Relaxed surfaces of TaTi4C4 (C2/m)

Miller indices refer to the conventional cell with roughly a = 10.2 Å, b = 3.1 Å, c = 7.5 Å, beta = 119.5°. A slab's termination, or an adsorbate's site, needn't be the most stable one. Unless it was free, the lattice is the bulk crystal's, which may come from another functional.

A (001) slab with C2TaTi2 beyond the crystal's formula (C14Ta4Ti14), relaxed in r2SCAN:
32
Lattice="3.0991 0 0 0 10.2319 0 0 0 26.5458" pbc="T T F"
Ti 0 4.801 7.561
C 1.55 6.043 7.972
Ti 1.55 2.363 8.836
Ti 0 7.434 8.807
C 0 3.659 9.311
C 1.55 8.797 9.291
Ta 0 10.159 10.018
Ta 1.55 5.118 10.058
C 1.55 1.4 10.655
C 0 6.535 10.716
Ti 0 2.75 11.279
Ti 1.55 7.88 11.285
C 1.55 4.158 12.011
C 0 9.3 11.972
Ti 1.55 0.341 12.564
Ti 0 5.444 12.574
Ti 1.55 3.413 13.972
Ti 0 8.515 13.982
C 0 4.698 14.535
C 1.55 9.789 14.574
Ti 0 0.977 15.261
Ti 1.55 6.107 15.267
C 1.55 2.321 15.83
C 0 7.456 15.891
Ta 0 3.738 16.488
Ta 1.55 8.93 16.528
C 1.55 5.197 17.235
C 0 0.059 17.255
Ti 1.55 1.423 17.739
Ti 0 6.493 17.71
C 0 2.813 18.574
Ti 1.55 4.056 18.985

A (001) slab with C2TaTi2 beyond the crystal's formula (C6Ta2Ti6), relaxed in r2SCAN:
14
Lattice="3.0991 0 0 -1.5495 5.116 0 0 0 23.9228" pbc="T T F"
Ti 1.55 2.361 7.576
C 0 3.645 7.99
Ta 1.55 5.068 8.737
C 1.55 1.384 9.385
Ti 0 2.733 10.005
C 1.55 4.18 10.667
Ti 1.55 0.335 11.264
Ti 1.55 3.405 12.659
C 0 4.676 13.256
Ti 0 1.007 13.917
C 1.55 2.357 14.538
Ta 0 3.788 15.185
C 0 0.095 15.933
Ti 1.55 1.38 16.346
